Relaxed structures from a DFT study of a neutral Ge atom on Si's site in clean Si(001)-2×1, with its top two layers of Ge

They can include metastable forms and reference structures, such as a clean host or a free molecule. Learned potentials proposed many of the starting structures, and made any amorphous part.

A slab (Ge33H32Si191), relaxed in r2SCAN+rVV10 with the first 64 atoms held:
256
Lattice="15.3748 0 0 0 15.3748 0 0 0 32.5" pbc="T T F"
H 1.133 1.922 6
H 2.711 1.922 6
H 4.977 1.922 6
H 6.554 1.922 6
H 8.82 1.922 6
H 10.398 1.922 6
H 12.664 1.922 6
H 14.242 1.922 6
H 1.133 5.766 6
H 2.711 5.766 6
H 4.977 5.766 6
H 6.554 5.766 6
H 8.82 5.766 6
H 10.398 5.766 6
H 12.664 5.766 6
H 14.242 5.766 6
H 1.133 9.609 6
H 2.711 9.609 6
H 4.977 9.609 6
H 6.554 9.609 6
H 8.82 9.609 6
H 10.398 9.609 6
H 12.664 9.609 6
H 14.242 9.609 6
H 1.133 13.453 6
H 2.711 13.453 6
H 4.977 13.453 6
H 6.554 13.453 6
H 8.82 13.453 6
H 10.398 13.453 6
H 12.664 13.453 6
H 14.242 13.453 6
Si 0 1.922 6.968
Si 3.844 1.922 6.968
Si 7.687 1.922 6.968
Si 11.531 1.922 6.968
Si 0 5.766 6.968
Si 3.844 5.766 6.968
Si 7.687 5.766 6.968
Si 11.531 5.766 6.968
Si 0 9.609 6.968
Si 3.844 9.609 6.968
Si 7.687 9.609 6.968
Si 11.531 9.609 6.968
Si 0 13.453 6.968
Si 3.844 13.453 6.968
Si 7.687 13.453 6.968
Si 11.531 13.453 6.968
Si 0 0 8.327
Si 3.844 0 8.327
Si 7.687 0 8.327
Si 11.531 0 8.327
Si 0 3.844 8.327
Si 3.844 3.844 8.327
Si 7.687 3.844 8.327
Si 11.531 3.844 8.327
Si 0 7.687 8.327
Si 3.844 7.687 8.327
Si 7.687 7.687 8.327
Si 11.531 7.687 8.327
Si 0 11.531 8.327
Si 3.844 11.531 8.327
Si 7.687 11.531 8.327
Si 11.531 11.531 8.327
Si 1.922 0 9.681
Si 5.766 0 9.687
Si 9.609 0 9.682
Si 13.453 0 9.687
Si 1.922 3.844 9.682
Si 5.765 3.844 9.687
Si 9.609 3.844 9.682
Si 13.453 3.844 9.687
Si 1.922 7.687 9.682
Si 5.766 7.687 9.687
Si 9.609 7.687 9.682
Si 13.453 7.687 9.687
Si 1.922 11.531 9.682
Si 5.765 11.531 9.687
Si 9.609 11.531 9.682
Si 13.453 11.531 9.687
Si 1.922 1.921 11.037
Si 5.766 1.922 11.047
Si 9.609 1.922 11.038
Si 13.453 1.922 11.047
Si 1.922 5.766 11.038
Si 5.766 5.766 11.047
Si 9.609 5.766 11.038
Si 13.453 5.766 11.047
Si 1.922 9.609 11.038
Si 5.766 9.609 11.047
Si 9.609 9.609 11.038
Si 13.453 9.609 11.047
Si 1.922 13.454 11.037
Si 5.766 13.453 11.047
Si 9.609 13.453 11.038
Si 13.453 13.453 11.047
Si 0.006 1.921 12.401
Si 3.838 1.921 12.401
Si 7.693 1.922 12.402
Si 11.526 1.922 12.402
Si 0.006 5.765 12.401
Si 3.838 5.766 12.401
Si 7.693 5.765 12.402
Si 11.526 5.766 12.402
Si 0.005 9.609 12.401
Si 3.838 9.609 12.401
Si 7.692 9.609 12.401
Si 11.526 9.61 12.401
Si 0.006 13.453 12.401
Si 3.838 13.454 12.401
Si 7.693 13.453 12.402
Si 11.525 13.453 12.402
Si 0.005 0 13.761
Si 3.833 0.001 13.761
Si 7.693 0 13.761
Si 11.52 0 13.761
Si 0.012 3.842 13.759
Si 3.837 3.843 13.759
Si 7.699 3.843 13.761
Si 11.526 3.844 13.76
Si 0.006 7.687 13.76
Si 3.833 7.688 13.761
Si 7.693 7.687 13.76
Si 11.52 7.688 13.761
Si 0.012 11.532 13.759
Si 3.837 11.532 13.759
Si 7.698 11.53 13.761
Si 11.525 11.531 13.761
Si 1.918 0 15.137
Si 5.762 0 15.104
Si 9.605 0 15.138
Si 13.449 0 15.104
Si 1.926 3.844 15.136
Si 5.767 3.842 15.1
Si 9.613 3.844 15.138
Si 13.458 3.842 15.1
Si 1.918 7.687 15.137
Si 5.762 7.688 15.103
Si 9.606 7.687 15.136
Si 13.45 7.687 15.102
Si 1.926 11.531 15.136
Si 5.767 11.532 15.1
Si 9.613 11.53 15.138
Si 13.458 11.533 15.1
Si 1.921 1.922 16.503
Si 5.765 1.923 16.455
Si 9.609 1.922 16.504
Si 13.452 1.922 16.456
Si 1.922 5.765 16.503
Si 5.763 5.763 16.452
Si 9.61 5.767 16.504
Si 13.456 5.763 16.451
Si 1.922 9.61 16.503
Si 5.763 9.612 16.452
Si 9.609 9.608 16.504
Si 13.456 9.612 16.451
Si 1.921 13.453 16.503
Si 5.765 13.452 16.454
Si 9.609 13.452 16.504
Si 13.452 13.452 16.455
Si 3.868 1.92 17.839
Si 7.662 1.926 17.838
Si 11.555 1.92 17.839
Si 15.349 1.925 17.839
Si 3.869 5.768 17.838
Si 7.659 5.761 17.835
Si 11.561 5.763 17.834
Si 15.35 5.763 17.838
Si 3.868 9.607 17.839
Si 7.659 9.614 17.835
Si 11.561 9.61 17.834
Si 15.35 9.612 17.838
Si 7.662 13.449 17.838
Si 3.868 13.455 17.838
Si 11.555 13.454 17.839
Si 15.349 13.451 17.838
Si 3.895 0 19.202
Si 7.661 0 19.19
Si 11.583 -0.001 19.202
Si 15.351 0 19.192
Si 3.867 3.844 19.193
Si 7.634 3.845 19.205
Si 11.553 3.844 19.196
Si 15.321 3.844 19.203
Si 3.895 7.687 19.203
Si 7.638 7.687 19.179
Si 11.615 7.687 19.184
Si 15.356 7.688 19.192
Si 3.867 11.531 19.193
Si 7.634 11.53 19.205
Si 11.554 11.53 19.195
Si 15.322 11.531 19.203
Si 1.934 0.001 20.479
Si 9.619 -0.001 20.475
Si 1.909 3.845 20.479
Si 9.595 3.837 20.484
Si 1.935 7.689 20.479
Ge 9.628 7.686 20.483
Si 1.909 11.533 20.479
Si 9.596 11.536 20.483
Si 5.789 0 20.633
Si 13.476 0 20.632
Si 5.74 3.844 20.635
Si 13.428 3.843 20.635
Si 5.783 7.688 20.637
Si 13.486 7.688 20.635
Si 5.74 11.531 20.635
Si 13.428 11.531 20.635
Si 1.922 1.923 21.812
Si 9.608 1.914 21.812
Si 9.609 5.735 21.846
Si 1.922 5.767 21.813
Si 1.922 9.611 21.812
Si 9.609 9.637 21.844
Si 1.921 13.455 21.814
Si 9.608 13.458 21.81
Si 5.765 1.922 22.013
Si 13.452 1.92 22.013
Si 5.766 5.764 22.017
Si 13.453 5.765 22.015
Si 5.766 9.611 22.016
Si 13.453 9.61 22.015
Si 5.765 13.454 22.013
Si 13.452 13.454 22.013
Ge 3.788 1.786 23.355
Ge 11.474 1.785 23.351
Ge 0.055 2.054 23.353
Ge 7.742 2.059 23.355
Ge 0.055 5.626 23.356
Ge 7.735 5.625 23.372
Ge 3.788 5.901 23.356
Ge 11.487 5.899 23.374
Ge 3.789 9.474 23.356
Ge 11.486 9.479 23.374
Ge 0.057 9.743 23.355
Ge 7.736 9.749 23.371
Ge 0.053 13.314 23.356
Ge 7.743 13.317 23.353
Ge 3.789 13.589 23.355
Ge 11.473 13.591 23.351
Ge 8.659 0.001 24.189
Ge 2.87 3.843 24.193
Ge 10.566 3.843 24.201
Ge 0.973 7.684 24.191
Ge 8.653 7.688 24.198
Ge 2.872 11.531 24.191
Ge 10.564 11.534 24.202
Ge 0.971 15.371 24.192
Ge 3.335 0 25.041
Ge 11.024 0.001 25.041
Ge 0.505 3.84 25.041
Ge 3.337 7.687 25.042
Ge 11.019 7.689 25.048
Ge 0.508 11.529 25.042
Ge 8.197 3.835 25.052
Ge 8.195 11.541 25.051

A slab (Ge33H32Si191), relaxed in r2SCAN+rVV10 with the first 64 atoms held:
256
Lattice="15.3748 0 0 0 15.3748 0 0 0 32.5" pbc="T T F"
H 1.133 1.922 6
H 2.711 1.922 6
H 4.977 1.922 6
H 6.554 1.922 6
H 8.82 1.922 6
H 10.398 1.922 6
H 12.664 1.922 6
H 14.242 1.922 6
H 1.133 5.766 6
H 2.711 5.766 6
H 4.977 5.766 6
H 6.554 5.766 6
H 8.82 5.766 6
H 10.398 5.766 6
H 12.664 5.766 6
H 14.242 5.766 6
H 1.133 9.609 6
H 2.711 9.609 6
H 4.977 9.609 6
H 6.554 9.609 6
H 8.82 9.609 6
H 10.398 9.609 6
H 12.664 9.609 6
H 14.242 9.609 6
H 1.133 13.453 6
H 2.711 13.453 6
H 4.977 13.453 6
H 6.554 13.453 6
H 8.82 13.453 6
H 10.398 13.453 6
H 12.664 13.453 6
H 14.242 13.453 6
Si 0 1.922 6.968
Si 3.844 1.922 6.968
Si 7.687 1.922 6.968
Si 11.531 1.922 6.968
Si 0 5.766 6.968
Si 3.844 5.766 6.968
Si 7.687 5.766 6.968
Si 11.531 5.766 6.968
Si 0 9.609 6.968
Si 3.844 9.609 6.968
Si 7.687 9.609 6.968
Si 11.531 9.609 6.968
Si 0 13.453 6.968
Si 3.844 13.453 6.968
Si 7.687 13.453 6.968
Si 11.531 13.453 6.968
Si 0 0 8.327
Si 3.844 0 8.327
Si 7.687 0 8.327
Si 11.531 0 8.327
Si 0 3.844 8.327
Si 3.844 3.844 8.327
Si 7.687 3.844 8.327
Si 11.531 3.844 8.327
Si 0 7.687 8.327
Si 3.844 7.687 8.327
Si 7.687 7.687 8.327
Si 11.531 7.687 8.327
Si 0 11.531 8.327
Si 3.844 11.531 8.327
Si 7.687 11.531 8.327
Si 11.531 11.531 8.327
Si 1.922 0 9.681
Si 5.766 0 9.687
Si 9.609 0 9.682
Si 13.453 0 9.687
Si 1.922 3.844 9.682
Si 5.766 3.844 9.687
Si 9.609 3.844 9.682
Si 13.453 3.844 9.687
Si 1.922 7.687 9.682
Si 5.765 7.687 9.687
Si 9.609 7.687 9.682
Si 13.453 7.687 9.687
Si 1.922 11.531 9.682
Si 5.766 11.531 9.687
Si 9.609 11.531 9.682
Si 13.453 11.531 9.687
Si 1.922 1.921 11.037
Si 5.766 1.922 11.047
Si 9.609 1.922 11.038
Si 13.453 1.922 11.047
Si 1.922 5.766 11.038
Si 5.766 5.766 11.047
Si 9.609 5.766 11.038
Si 13.453 5.765 11.047
Si 1.922 9.609 11.038
Si 5.766 9.609 11.047
Si 9.609 9.609 11.038
Si 13.453 9.609 11.047
Si 1.922 13.454 11.037
Si 5.766 13.453 11.047
Si 9.609 13.453 11.038
Si 13.453 13.453 11.047
Si 0.006 1.921 12.401
Si 3.838 1.921 12.401
Si 7.693 1.921 12.402
Si 11.526 1.922 12.402
Si 0.005 5.765 12.401
Si 3.838 5.766 12.401
Si 7.692 5.765 12.401
Si 11.526 5.766 12.402
Si 0.006 9.609 12.401
Si 3.838 9.61 12.401
Si 7.693 9.609 12.401
Si 11.526 9.61 12.402
Si 0.006 13.453 12.401
Si 3.838 13.454 12.401
Si 7.693 13.453 12.402
Si 11.526 13.453 12.402
Si 0.011 0 13.761
Si 3.839 0 13.761
Si 7.699 0 13.761
Si 11.526 0 13.761
Si 0.007 3.843 13.759
Si 3.831 3.843 13.759
Si 7.693 3.843 13.761
Si 11.52 3.844 13.761
Si 0.011 7.687 13.761
Si 3.838 7.688 13.76
Si 7.698 7.687 13.761
Si 11.526 7.688 13.76
Si 0.006 11.531 13.759
Si 3.831 11.533 13.759
Si 7.693 11.531 13.76
Si 11.52 11.531 13.761
Si 1.926 0 15.137
Si 5.769 0 15.104
Si 9.613 0 15.138
Si 13.456 0 15.103
Si 1.918 3.843 15.136
Si 5.76 3.842 15.1
Si 9.605 3.844 15.138
Si 13.452 3.842 15.1
Si 1.926 7.687 15.137
Si 5.768 7.688 15.102
Si 9.613 7.687 15.136
Si 13.456 7.688 15.103
Si 1.918 11.531 15.136
Si 5.76 11.533 15.1
Si 9.605 11.53 15.138
Si 13.451 11.532 15.1
Si 1.922 1.922 16.504
Si 5.766 1.922 16.455
Si 9.61 1.922 16.504
Si 13.454 1.923 16.455
Si 1.922 5.765 16.503
Si 5.762 5.763 16.451
Si 9.609 5.767 16.504
Si 13.455 5.763 16.452
Si 1.922 9.609 16.503
Si 5.762 9.612 16.451
Si 9.609 9.608 16.504
Si 13.455 9.611 16.452
Si 1.922 13.453 16.503
Si 5.766 13.453 16.455
Si 9.609 13.452 16.503
Si 13.454 13.452 16.455
Si 3.869 1.924 17.839
Si 7.663 1.921 17.839
Si 11.557 1.925 17.838
Si 15.35 1.92 17.839
Si 3.868 5.763 17.838
Si 7.657 5.764 17.834
Si 11.559 5.76 17.835
Si 15.35 5.768 17.838
Si 3.868 9.612 17.839
Si 7.658 9.611 17.834
Si 11.559 9.614 17.835
Si 15.35 9.607 17.839
Si 11.557 13.449 17.838
Si 3.869 13.45 17.839
Si 7.663 13.454 17.839
Si 15.35 13.455 17.838
Si 3.867 0 19.193
Si 7.636 0 19.202
Si 11.557 -0.001 19.19
Si 15.323 0 19.203
Si 3.897 3.844 19.203
Si 7.665 3.845 19.195
Si 11.585 3.844 19.204
Si 15.352 3.845 19.193
Si 3.862 7.687 19.193
Si 7.603 7.687 19.185
Si 11.58 7.687 19.179
Si 15.324 7.687 19.203
Si 3.897 11.531 19.203
Si 7.665 11.53 19.195
Si 11.584 11.53 19.204
Si 15.352 11.531 19.193
Si 1.91 0.001 20.48
Si 9.6 0 20.475
Si 1.935 3.845 20.479
Si 9.623 3.838 20.482
Si 1.908 7.688 20.48
Ge 9.59 7.687 20.484
Si 1.935 11.533 20.479
Si 9.623 11.537 20.482
Si 5.742 -0.001 20.633
Si 13.429 -0.001 20.632
Si 5.79 3.843 20.634
Si 13.478 3.844 20.634
Si 5.733 7.687 20.636
Si 13.435 7.687 20.636
Si 5.79 11.531 20.635
Si 13.478 11.531 20.634
Si 1.923 1.924 21.813
Si 9.61 1.916 21.809
Si 9.61 5.736 21.846
Si 1.923 5.766 21.814
Si 1.922 9.612 21.813
Si 9.609 9.639 21.844
Si 1.924 13.454 21.813
Si 9.61 13.459 21.811
Si 5.766 1.921 22.014
Si 13.453 1.921 22.013
Si 5.766 5.764 22.016
Si 13.452 5.764 22.016
Si 5.765 9.61 22.016
Si 13.452 9.61 22.016
Si 5.767 13.453 22.014
Si 13.453 13.453 22.013
Ge 7.747 1.786 23.35
Ge 0.055 1.783 23.353
Ge 3.789 2.056 23.355
Ge 11.476 2.057 23.352
Ge 3.789 5.626 23.358
Ge 11.484 5.625 23.372
Ge 0.055 5.9 23.356
Ge 7.733 5.897 23.376
Ge 0.055 9.472 23.355
Ge 7.733 9.478 23.373
Ge 3.787 9.744 23.355
Ge 11.482 9.748 23.371
Ge 3.791 13.314 23.357
Ge 11.477 13.315 23.355
Ge 0.056 13.587 23.354
Ge 7.746 13.59 23.352
Ge 10.558 -0.001 24.187
Ge 0.97 3.841 24.192
Ge 8.655 3.842 24.205
Ge 2.872 7.684 24.191
Ge 10.563 7.686 24.197
Ge 0.972 11.529 24.192
Ge 8.654 11.533 24.204
Ge 2.873 15.372 24.19
Ge 0.509 -0.001 25.04
Ge 8.194 0.001 25.04
Ge 3.335 3.84 25.044
Ge 0.508 7.686 25.041
Ge 8.2 7.689 25.048
Ge 3.337 11.529 25.043
Ge 11.026 3.832 25.051
Ge 11.024 11.538 25.052

A slab (Ge33H32Si191), relaxed in r2SCAN+rVV10 with the first 64 atoms held:
256
Lattice="15.3748 0 0 0 15.3748 0 0 0 32.5" pbc="T T F"
H 1.133 1.922 6
H 2.711 1.922 6
H 4.977 1.922 6
H 6.554 1.922 6
H 8.82 1.922 6
H 10.398 1.922 6
H 12.664 1.922 6
H 14.242 1.922 6
H 1.133 5.766 6
H 2.711 5.766 6
H 4.977 5.766 6
H 6.554 5.766 6
H 8.82 5.766 6
H 10.398 5.766 6
H 12.664 5.766 6
H 14.242 5.766 6
H 1.133 9.609 6
H 2.711 9.609 6
H 4.977 9.609 6
H 6.554 9.609 6
H 8.82 9.609 6
H 10.398 9.609 6
H 12.664 9.609 6
H 14.242 9.609 6
H 1.133 13.453 6
H 2.711 13.453 6
H 4.977 13.453 6
H 6.554 13.453 6
H 8.82 13.453 6
H 10.398 13.453 6
H 12.664 13.453 6
H 14.242 13.453 6
Si 0 1.922 6.968
Si 3.844 1.922 6.968
Si 7.687 1.922 6.968
Si 11.531 1.922 6.968
Si 0 5.766 6.968
Si 3.844 5.766 6.968
Si 7.687 5.766 6.968
Si 11.531 5.766 6.968
Si 0 9.609 6.968
Si 3.844 9.609 6.968
Si 7.687 9.609 6.968
Si 11.531 9.609 6.968
Si 0 13.453 6.968
Si 3.844 13.453 6.968
Si 7.687 13.453 6.968
Si 11.531 13.453 6.968
Si 0 0 8.327
Si 3.844 0 8.327
Si 7.687 0 8.327
Si 11.531 0 8.327
Si 0 3.844 8.327
Si 3.844 3.844 8.327
Si 7.687 3.844 8.327
Si 11.531 3.844 8.327
Si 0 7.687 8.327
Si 3.844 7.687 8.327
Si 7.687 7.687 8.327
Si 11.531 7.687 8.327
Si 0 11.531 8.327
Si 3.844 11.531 8.327
Si 7.687 11.531 8.327
Si 11.531 11.531 8.327
Si 1.922 -0.001 9.681
Si 5.766 0 9.687
Si 9.609 0 9.682
Si 13.453 -0.001 9.686
Si 1.922 3.844 9.682
Si 5.765 3.844 9.687
Si 9.609 3.844 9.682
Si 13.453 3.844 9.687
Si 1.922 7.688 9.682
Si 5.766 7.687 9.687
Si 9.609 7.688 9.682
Si 13.453 7.687 9.687
Si 1.921 11.532 9.681
Si 5.766 11.531 9.687
Si 9.609 11.531 9.682
Si 13.453 11.532 9.686
Si 1.921 1.921 11.037
Si 5.766 1.922 11.047
Si 9.609 1.922 11.039
Si 13.454 1.921 11.046
Si 1.921 5.766 11.038
Si 5.765 5.766 11.047
Si 9.609 5.766 11.038
Si 13.453 5.766 11.047
Si 1.921 9.61 11.037
Si 5.766 9.609 11.047
Si 9.609 9.61 11.039
Si 13.454 9.61 11.046
Si 1.922 13.453 11.039
Si 5.766 13.453 11.048
Si 9.609 13.453 11.039
Si 13.453 13.453 11.048
Si 0.005 1.921 12.402
Si 3.837 1.92 12.399
Si 7.692 1.922 12.402
Si 11.528 1.92 12.399
Si 0.005 5.765 12.402
Si 3.838 5.766 12.401
Si 7.693 5.765 12.401
Si 11.526 5.766 12.401
Si 0.005 9.609 12.402
Si 3.837 9.612 12.399
Si 7.692 9.609 12.402
Si 11.528 9.612 12.399
Si 0.005 13.452 12.402
Si 3.839 13.453 12.402
Si 7.693 13.453 12.403
Si 11.526 13.453 12.402
Si 0.005 -0.001 13.761
Si 3.833 0 13.762
Si 7.693 0 13.762
Si 11.52 0 13.762
Si 0.011 3.843 13.761
Si 3.835 3.841 13.757
Si 7.698 3.844 13.761
Si 11.529 3.841 13.757
Si 0.005 7.687 13.761
Si 3.83 7.691 13.757
Si 7.693 7.686 13.761
Si 11.523 7.691 13.757
Si 0.011 11.531 13.762
Si 3.839 11.531 13.761
Si 7.698 11.53 13.762
Si 11.526 11.531 13.761
Si 1.918 0 15.138
Si 5.762 0 15.104
Si 9.605 0 15.138
Si 13.45 0 15.104
Si 1.925 3.843 15.137
Si 5.764 3.84 15.098
Si 9.617 3.84 15.132
Si 13.456 3.843 15.103
Si 1.918 7.688 15.137
Si 5.758 7.692 15.098
Si 9.61 7.691 15.132
Si 13.45 7.688 15.104
Si 1.926 11.531 15.138
Si 5.769 11.531 15.105
Si 9.613 11.531 15.138
Si 13.456 11.531 15.104
Si 5.738 5.766 16.436
Si 1.922 1.922 16.504
Si 5.765 1.922 16.457
Si 9.609 1.922 16.505
Si 13.453 1.922 16.456
Si 1.918 5.765 16.504
Si 9.636 5.766 16.485
Si 13.456 5.765 16.456
Si 1.922 9.609 16.504
Si 5.765 9.609 16.458
Si 9.61 9.609 16.505
Si 13.453 9.609 16.456
Si 1.922 13.453 16.504
Si 5.766 13.453 16.457
Si 9.609 13.453 16.505
Si 13.453 13.453 16.456
Si 3.868 1.919 17.84
Si 7.662 1.918 17.841
Si 11.556 1.919 17.839
Si 15.35 1.924 17.839
Si 3.862 5.768 17.839
Ge 7.662 5.764 17.841
Si 11.562 5.767 17.84
Si 15.35 5.763 17.84
Si 3.868 9.608 17.84
Si 7.663 9.619 17.841
Si 11.556 9.607 17.839
Si 15.35 9.612 17.839
Si 3.869 13.455 17.84
Si 7.663 13.451 17.841
Si 11.556 13.455 17.84
Si 15.35 13.451 17.84
Si 3.896 0 19.205
Si 11.584 -0.001 19.204
Si 15.352 0 19.194
Si 3.867 3.843 19.194
Si 7.635 3.816 19.225
Si 11.553 3.842 19.194
Si 15.322 3.843 19.204
Si 3.897 7.688 19.204
Si 7.666 7.715 19.217
Si 11.584 7.688 19.203
Si 15.352 7.688 19.194
Si 3.867 11.532 19.195
Si 7.635 11.535 19.206
Si 11.554 11.531 19.194
Si 15.322 11.531 19.204
Si 7.664 15.372 19.196
Si 1.934 0.001 20.481
Si 9.623 0 20.482
Si 1.91 3.845 20.48
Si 9.6 3.838 20.488
Si 1.935 7.689 20.481
Si 9.628 7.692 20.489
Si 1.909 11.533 20.481
Si 9.597 11.53 20.482
Si 5.789 0 20.637
Si 13.477 0 20.634
Si 5.737 3.839 20.642
Si 13.428 3.842 20.635
Si 5.786 7.693 20.643
Si 13.477 7.687 20.634
Si 5.74 11.532 20.637
Si 13.428 11.53 20.635
Si 1.923 1.923 21.815
Si 9.614 1.918 21.823
Si 1.922 5.767 21.814
Si 9.608 5.765 21.816
Si 1.924 9.611 21.815
Si 9.614 9.613 21.823
Si 1.921 13.454 21.816
Si 9.61 13.453 21.814
Si 5.762 1.919 22.022
Si 13.453 1.92 22.015
Si 5.766 5.765 22.017
Si 13.453 5.765 22.013
Si 5.763 9.613 22.022
Si 13.454 9.608 22.015
Si 5.764 13.453 22.017
Si 13.452 13.452 22.014
Ge 3.786 1.783 23.363
Ge 11.482 1.781 23.364
Ge 0.056 2.055 23.354
Ge 7.742 2.059 23.361
Ge 0.054 5.627 23.355
Ge 7.742 5.63 23.359
Ge 3.788 5.9 23.358
Ge 11.477 5.9 23.356
Ge 3.787 9.476 23.363
Ge 11.482 9.473 23.365
Ge 0.056 9.743 23.355
Ge 7.742 9.748 23.361
Ge 0.052 13.314 23.356
Ge 7.743 13.317 23.355
Ge 3.787 13.588 23.359
Ge 11.476 13.588 23.355
Ge 8.66 0.001 24.195
Ge 2.87 3.843 24.196
Ge 10.563 3.841 24.192
Ge 0.971 7.684 24.192
Ge 8.658 7.689 24.194
Ge 2.867 11.532 24.196
Ge 10.562 11.53 24.196
Ge 0.969 15.371 24.194
Ge 0.504 3.841 25.042
Ge 8.199 3.845 25.045
Ge 3.334 7.685 25.045
Ge 11.023 7.684 25.045
Ge 0.502 11.529 25.044
Ge 8.197 11.535 25.046
Ge 3.331 15.372 25.047
Ge 11.025 15.369 25.048
